Relaxed crystal structures

EuPdSn (Pnma), relaxed in r2SCAN:
{"group": "Pnma", "cell": {"a": 7.544, "b": 4.736, "c": 7.954}, "sites": [["Eu", "4c", 0.0212, 0.25, 0.1882], ["Pd", "4c", 0.2977, 0.25, 0.9019], ["Sn", "4c", 0.1702, 0.25, 0.5788]]}

NaLaSn (Pnma), relaxed in r2SCAN:
{"group": "Pnma", "cell": {"a": 8.121, "b": 4.795, "c": 9.619}, "sites": [["La", "4c", 0.0468, 0.25, 0.1805], ["Na", "4c", 0.1326, 0.25, 0.5543], ["Sn", "4c", 0.2351, 0.25, 0.8708]]}
